Relaxed structures from a DFT study of interstitial O in amorphous In-Ga-Zn oxide (In:Ga:Zn = 3:1:1)

They can include metastable forms and reference structures, such as a clean host or a free molecule. Learned potentials proposed many of the starting structures, and made any amorphous part.

A periodic cell (Ga14In42O99Zn14, charge -2), relaxed in r2SCAN:
169
Lattice="12.9995 0 0 0 12.9995 0 0 0 12.9995" pbc="T T T"
O 4.984 5.35 0.123
O 2.843 2.283 0.389
In 0.22 4.503 0.396
O 8.136 6.666 0.396
In 1.774 11.334 0.4
O 12.711 2.462 0.47
O 8.72 9.39 0.545
O 8.991 12.382 0.609
Zn 4.322 0.945 0.698
O 9.907 2.499 0.743
In 9.259 4.5 0.694
In 12.796 8.862 0.8
In 6.021 3.738 0.912
O 3.625 10.32 1.048
O 2.158 4.866 1.113
Zn 7.009 8.397 1.078
O 11.436 10.758 1.068
Ga 5.349 11.024 1.173
O 0.244 6.837 1.382
O 10.991 7.987 1.56
Zn 4.86 6.537 1.688
O 3.107 7.647 1.811
O 5.129 12.68 1.815
O 1.066 12.983 1.753
O 0.933 10.166 1.998
O 5.022 2.324 2.1
O 7.614 4.261 2.075
O 6.572 10.093 2.135
In 11.489 2.321 2.194
In 3.228 3.45 2.205
Ga 1.851 6.329 2.165
O 12.374 4.474 2.349
In 9.974 9.722 2.302
Ga 9.094 12.984 2.312
O 9.927 5.559 2.361
Ga 11.597 6.309 2.397
O 10.897 0.304 2.586
O 6.331 7.317 2.714
In 12.439 11.815 2.657
O 4.593 4.963 2.847
O 7.809 1.111 2.957
In 8.208 6.449 2.97
In 2.785 9.588 2.995
O 9.031 11.382 3.389
In 5.752 0.81 3.503
O 8.983 8.389 3.618
In 1.953 0.389 3.713
O 2.114 2.542 3.708
In 8.102 3.083 3.747
O 10.127 3.053 3.676
O 1.601 5.656 3.835
O 2.814 11.483 3.826
O 11.556 10.212 3.969
O 12.457 2.041 4.118
O 11.727 6.921 4.113
In 7.244 10.517 4.074
In 0.483 3.847 4.184
O 4.344 9.307 4.444
Zn 5.868 8.043 4.457
O 1.522 8.692 4.461
O 7.57 5.217 4.61
O 0.305 12.334 4.597
O 3.918 0.721 4.682
O 6.205 2.739 4.724
O 6.064 12.072 4.667
In 5.378 4.869 4.766
Zn 10.327 11.472 4.956
Ga 10.693 2.038 5.092
In 0.502 6.915 5.11
In 10.602 8.359 5.124
In 4.159 11.566 5.421
In 0.513 10.296 5.503
O 6.888 9.216 5.601
O 3.597 4.185 5.663
O 10.514 0.205 5.771
O 5.034 6.791 5.752
O 8.833 2.234 5.855
In 3.36 2.193 6.022
In 3.296 8.367 5.992
O 0.078 4.867 6.053
Zn 8.655 5.347 6.181
O 9.799 10.04 6.164
Ga 6.912 2.372 6.419
O 9.47 7.143 6.417
In 12.727 0.4 6.517
O 12.455 8.389 6.455
O 2.454 10.274 6.508
O 1.811 0.909 6.62
O 11.71 2.34 6.637
O 1.927 6.963 6.642
Zn 8.263 8.813 6.844
O 12.498 11.341 7.005
Ga 9.163 0.661 7.107
O 7.28 0.728 7.212
O 7.21 4.096 7.215
Ga 11.852 4.085 7.213
O 5.088 2.194 7.306
In 2.652 5.097 7.285
O 10.077 4.653 7.368
O 4.477 11.817 7.492
In 5.633 6.999 7.847
In 10.853 10.616 8.017
O 4.026 8.412 8.116
O 2.248 3.231 8.188
In 0.222 7.426 8.186
O 7.53 7.455 8.168
O 9.434 12.122 8.214
O 4.475 5.386 8.303
In 5.547 0.369 8.363
Zn 5.486 3.808 8.446
In 3.092 10.47 8.492
In 9.606 6.909 8.558
O 12.793 0.75 8.742
In 1.94 1.187 8.744
O 9.585 1.679 8.677
In 8.701 3.551 8.682
O 9.53 9.128 8.664
O 12.369 3.881 8.976
O 1.611 6.001 8.993
O 11.57 6.745 9.245
O 1.347 8.883 9.266
O 1.947 12.065 9.345
Zn 11.497 2.004 9.386
Zn 2.803 7.506 9.442
O 6.79 2.983 9.621
O 3.97 0.981 9.761
O 9.124 5.23 9.872
Zn 0.089 12.232 9.948
O 6.703 12.487 9.883
In 1.349 4.12 9.959
O 11.889 10.736 9.959
In 8.857 12.887 10.043
Ga 8.544 9.351 10.175
O 6.712 9.472 10.172
O 4.157 10.637 10.425
O 5.966 6.277 10.498
In 11.295 5.004 10.576
Zn 0.141 9.307 10.711
Ga 5.924 11.055 10.684
Zn 3.278 12.348 10.738
O 1.56 2.053 10.789
O 3.417 4.315 10.762
O 10.707 2.978 10.887
O 8.924 7.714 10.9
Zn 5.684 8.137 11.057
O 10.712 0.192 11.241
O 3.603 7.33 11.173
O 9.013 10.893 11.169
Ga 7.027 2.493 11.339
In 3.625 2.374 11.355
Ga 4.432 5.655 11.406
In 7.793 5.938 11.379
O 8.338 1.29 11.506
O 0.234 5.018 11.456
O 11.668 8.965 11.992
In 11.195 11.288 12.016
O 0.273 12.217 12.048
Ga 10.077 1.739 12.086
O 5.495 2.208 12.333
O 7.602 4.014 12.299
O 1.446 9.39 12.361
O 10.631 5.628 12.504
O 6.305 11.175 12.525
O 3.006 12.828 12.531
In 9.999 7.694 12.71
In 1.093 1.135 12.777
In 3.332 8.573 12.843
Ga 8.125 11.019 12.875
O 5.417 8.311 12.951

A periodic cell (Ga14In42O99Zn14, charge -2), relaxed in HSE06:
169
Lattice="12.9995 0 0 0 12.9995 0 0 0 12.9995" pbc="T T T"
O 4.964 5.34 0.166
O 2.857 2.28 0.376
In 0.271 4.433 0.403
O 8.109 6.697 0.415
In 1.769 11.318 0.412
O 12.749 2.42 0.501
O 8.718 9.409 0.574
O 8.952 12.399 0.625
Zn 4.343 0.95 0.665
O 9.944 2.513 0.718
In 9.265 4.487 0.694
In 12.792 8.861 0.801
In 6.04 3.736 0.883
O 2.164 4.855 1.131
Zn 6.993 8.395 1.089
O 3.609 10.314 1.072
O 11.426 10.764 1.078
Ga 5.332 11.02 1.165
O 0.246 6.848 1.384
O 10.995 7.983 1.542
Zn 4.85 6.512 1.746
O 3.1 7.638 1.831
O 5.126 12.682 1.797
O 1.065 12.956 1.762
O 0.924 10.154 2.001
O 5.04 2.336 2.071
O 7.623 4.235 2.057
O 6.542 10.096 2.146
In 11.485 2.302 2.19
In 3.247 3.441 2.203
Ga 1.837 6.324 2.166
O 12.373 4.472 2.317
O 9.934 5.563 2.332
In 9.984 9.706 2.317
Ga 9.092 12.97 2.326
Ga 11.607 6.311 2.391
O 10.894 0.292 2.591
O 6.339 7.307 2.733
In 12.436 11.808 2.665
O 4.57 4.952 2.901
O 7.802 1.095 2.966
In 8.216 6.442 2.952
In 2.764 9.59 3.016
O 9.026 11.363 3.397
In 5.74 0.817 3.476
O 9.035 8.342 3.615
In 1.944 0.388 3.7
O 2.102 2.542 3.674
O 10.114 3.019 3.665
In 8.097 3.068 3.732
O 1.577 5.65 3.827
O 2.811 11.485 3.83
O 11.562 10.218 3.97
O 12.448 2.05 4.096
O 11.744 6.928 4.102
In 7.214 10.565 4.053
In 0.476 3.842 4.16
Zn 5.854 8.055 4.465
O 1.511 8.697 4.487
O 4.313 9.302 4.471
O 3.9 0.735 4.65
O 7.582 5.203 4.587
O 0.316 12.336 4.608
O 6.211 2.729 4.714
O 6.037 12.097 4.655
In 5.391 4.864 4.787
Zn 10.325 11.452 4.97
Ga 10.694 2.013 5.083
In 0.505 6.896 5.118
In 10.611 8.332 5.136
In 4.148 11.577 5.405
In 0.502 10.292 5.518
O 6.915 9.244 5.552
O 3.627 4.171 5.71
O 10.515 0.191 5.777
O 8.834 2.202 5.841
O 5.05 6.787 5.76
In 3.381 2.182 6.012
O 0.039 4.851 6.007
In 3.262 8.375 6.009
Zn 8.678 5.335 6.153
O 9.832 10.012 6.181
Ga 6.923 2.345 6.399
O 9.47 7.135 6.434
In 12.744 0.392 6.528
O 12.468 8.355 6.458
O 2.439 10.278 6.523
O 1.816 0.954 6.641
O 11.724 2.314 6.62
O 1.941 6.924 6.635
Zn 8.263 8.823 6.82
O 12.485 11.338 7.003
Ga 9.168 0.658 7.11
O 7.284 0.716 7.213
O 7.216 4.069 7.183
Ga 11.851 4.065 7.188
O 5.094 2.175 7.297
O 10.078 4.61 7.326
In 2.702 5.099 7.329
O 4.48 11.838 7.46
In 5.624 7.035 7.831
In 10.85 10.626 8.034
O 4.011 8.423 8.113
O 2.249 3.262 8.24
In 0.219 7.407 8.194
O 7.511 7.498 8.156
O 9.441 12.128 8.229
O 4.521 5.402 8.321
In 5.551 0.366 8.359
Zn 5.521 3.808 8.41
In 3.118 10.51 8.477
In 8.706 3.554 8.646
In 9.59 6.943 8.564
O 12.807 0.756 8.742
O 9.584 1.686 8.668
O 9.54 9.14 8.686
In 1.941 1.217 8.754
O 12.365 3.893 8.958
O 1.617 6.01 9.004
O 11.554 6.732 9.225
O 1.312 8.862 9.273
O 1.958 12.085 9.328
Zn 11.498 2.017 9.357
Zn 2.79 7.535 9.476
O 6.817 3.004 9.608
O 3.973 1.006 9.761
O 9.108 5.243 9.817
Zn 0.104 12.232 9.943
O 6.707 12.493 9.874
In 1.333 4.141 9.975
O 11.892 10.747 9.966
In 8.858 12.883 10.05
Ga 8.538 9.366 10.181
O 6.71 9.482 10.184
O 4.171 10.685 10.384
In 11.271 5.001 10.553
O 5.995 6.276 10.576
Zn 0.132 9.305 10.723
Ga 5.933 11.065 10.686
Zn 3.277 12.376 10.733
O 1.565 2.062 10.801
O 3.396 4.35 10.805
O 10.72 2.975 10.876
O 8.909 7.734 10.911
Zn 5.708 8.137 11.089
O 3.608 7.34 11.197
O 9.006 10.898 11.181
O 10.697 0.176 11.258
In 3.621 2.408 11.342
Ga 7.036 2.507 11.318
Ga 4.443 5.67 11.441
In 7.847 5.932 11.389
O 8.342 1.303 11.487
O 0.186 4.982 11.48
O 11.66 8.983 12.008
In 11.21 11.288 12.022
Ga 10.079 1.742 12.066
O 0.281 12.208 12.056
O 5.497 2.227 12.301
O 7.61 4.016 12.296
O 10.482 5.65 12.406
O 1.452 9.379 12.381
O 6.303 11.181 12.527
O 2.994 12.807 12.539
In 9.97 7.718 12.721
In 1.121 1.11 12.777
In 3.327 8.559 12.877
Ga 8.123 11.024 12.884
O 5.4 8.357 12.964

A periodic cell (Ga14In42O98Zn14), relaxed in r2SCAN:
168
Lattice="12.9995 0 0 0 12.9995 0 0 0 12.9995" pbc="T T T"
O 4.97 5.433 0.105
O 12.638 2.523 0.279
In 0.194 4.62 0.317
O 2.774 2.324 0.409
O 8.155 6.613 0.421
In 1.723 11.341 0.412
O 8.676 9.364 0.631
In 9.171 4.608 0.673
O 8.966 12.379 0.669
Zn 4.22 0.977 0.765
O 9.821 2.589 0.758
In 5.877 3.77 0.916
In 12.754 8.878 0.853
O 2.126 4.922 1.087
Zn 6.95 8.443 1.116
O 3.591 10.361 1.1
O 11.371 10.757 1.116
Ga 5.311 11.087 1.187
O 0.206 6.874 1.377
O 10.923 7.952 1.597
Zn 4.812 6.569 1.706
O 0.993 0.02 1.754
O 3.078 7.688 1.835
O 4.989 12.701 1.907
In 11.496 2.352 1.988
O 7.511 4.285 2.028
O 0.895 10.207 2.028
O 4.887 2.376 2.158
O 12.306 4.508 2.207
Ga 1.808 6.371 2.159
O 6.551 10.184 2.161
In 3.061 3.486 2.279
Ga 11.507 6.291 2.387
In 9.941 9.707 2.379
Ga 9.062 12.997 2.359
O 9.848 5.416 2.519
O 10.861 0.424 2.589
O 6.302 7.36 2.713
In 12.361 11.874 2.652
O 4.501 4.989 2.836
O 7.79 1.163 2.99
In 8.176 6.489 3.05
In 2.753 9.62 3.008
In 5.658 0.889 3.538
O 1.635 2.571 3.527
O 9.017 11.407 3.457
In 1.867 0.448 3.693
In 7.945 3.18 3.657
O 9.028 8.347 3.693
O 1.519 5.679 3.817
O 11.479 2.793 3.996
O 11.615 10.3 3.997
O 11.72 6.831 4.125
In 7.146 10.67 4.106
O 2.421 11.432 4.096
In 0.225 4.002 4.162
Zn 5.817 8.126 4.442
O 1.506 8.729 4.489
O 4.305 9.43 4.46
O 3.748 0.815 4.632
O 7.457 5.23 4.627
O 0.092 12.696 4.592
O 6.131 2.749 4.741
O 5.918 12.174 4.723
In 5.269 4.922 4.763
Zn 10.338 11.4 5.044
In 0.497 6.975 5.13
In 10.588 8.222 5.215
Ga 10.542 1.972 5.311
O 8.879 2.731 5.435
In 0.621 10.483 5.353
In 4.025 11.626 5.492
O 3.498 4.115 5.57
O 6.877 9.281 5.559
O 4.974 6.862 5.732
O 10.234 0.187 5.841
In 3.278 8.408 6.017
O 0.079 4.846 6.117
In 3.338 2.169 6.197
Zn 8.682 5.106 6.181
O 9.8 9.94 6.217
Ga 6.922 2.415 6.392
O 9.38 6.979 6.411
O 12.368 8.284 6.511
O 11.837 2.235 6.606
O 1.935 6.968 6.635
O 2.449 10.298 6.591
In 12.803 0.353 6.67
O 1.893 0.745 6.744
Zn 8.215 8.76 6.794
O 12.434 11.304 6.887
O 7.362 0.756 7.073
In 2.637 5.081 7.222
Ga 9.116 0.309 7.32
O 5.149 2.179 7.317
O 7.315 4.005 7.304
Ga 11.898 3.995 7.27
O 10.116 4.47 7.439
O 4.493 11.87 7.538
In 5.609 7.009 7.862
In 10.931 10.455 8.048
O 2.295 3.162 8.119
O 4.521 5.316 8.158
In 0.179 7.345 8.204
O 7.485 7.562 8.193
O 4.006 8.417 8.158
In 5.606 0.405 8.388
O 9.384 11.863 8.403
Zn 5.555 3.8 8.501
In 9.547 6.849 8.537
In 3.153 10.475 8.546
O 9.597 1.52 8.672
O 12.809 0.683 8.833
In 1.983 1.131 8.836
In 8.771 3.444 8.848
O 9.63 9.01 8.751
O 1.631 5.946 8.948
O 12.395 3.747 9.027
O 11.518 6.638 9.227
O 1.263 8.813 9.293
O 1.982 12.019 9.436
Zn 11.491 1.915 9.47
Zn 2.745 7.506 9.451
O 6.788 2.847 9.643
O 4.008 0.976 9.818
In 1.366 4.092 9.921
O 9.046 5.249 9.89
O 6.739 12.498 9.881
O 11.893 10.713 9.989
Zn 0.138 12.162 10.03
Ga 8.562 9.339 10.18
O 6.737 9.513 10.194
In 8.867 12.817 10.194
O 5.889 6.326 10.445
O 4.194 10.624 10.483
In 11.266 4.99 10.577
O 3.435 4.316 10.723
Ga 5.956 11.081 10.719
O 1.572 2.059 10.787
O 10.472 3.002 10.783
Zn 0.113 9.25 10.755
Zn 3.339 12.34 10.805
O 8.847 7.715 10.972
Zn 5.637 8.196 11.031
O 3.543 7.362 11.188
O 10.709 0.239 11.313
O 9.024 10.858 11.262
In 3.616 2.394 11.389
Ga 6.98 2.471 11.399
O 0.232 5.046 11.371
Ga 4.375 5.699 11.4
In 7.692 5.967 11.375
O 8.284 1.261 11.597
O 11.636 8.974 12.042
In 11.174 11.278 12.049
Ga 10.005 1.788 12.108
O 0.227 12.225 12.09
O 7.519 4.037 12.285
O 5.452 2.2 12.404
O 1.416 9.407 12.395
O 10.7 5.617 12.563
O 6.298 11.247 12.563
O 2.958 12.846 12.57
In 9.977 7.694 12.719
In 1.069 1.155 12.765
O 5.403 8.379 12.937
In 3.312 8.608 12.861
Ga 8.103 10.996 12.963
